Relaxed crystal structures

Li2NiO2 (Immm), relaxed in r2SCANh:
{"group": "Immm", "cell": {"a": 3.735, "b": 2.755, "c": 8.885}, "sites": [["Ni", "2a", 0, 0, 0], ["O", "4j", 0, 0.5, 0.1418], ["Li", "4i", 0, 0, 0.2996]]}

NiSiBO4 (I-4), relaxed in r2SCAN+U:
{"group": "I-4", "cell": {"a": 4.399, "c": 7.123}, "sites": [["Si", "2a", 0, 0, 0], ["B", "2c", 0, 0.5, 0.25], ["Ni", "2d", 0, 0.5, 0.75], ["O", "8g", 0.1452, 0.2636, 0.1343]]}

NiBO2 (I-42d), relaxed in r2SCAN+U:
{"group": "I-42d", "cell": {"a": 4.334, "c": 6.797}, "sites": [["B", "4a", 0, 0, 0], ["Ni", "4b", 0, 0, 0.5], ["O", "8d", 0.1321, 0.25, 0.125]]}
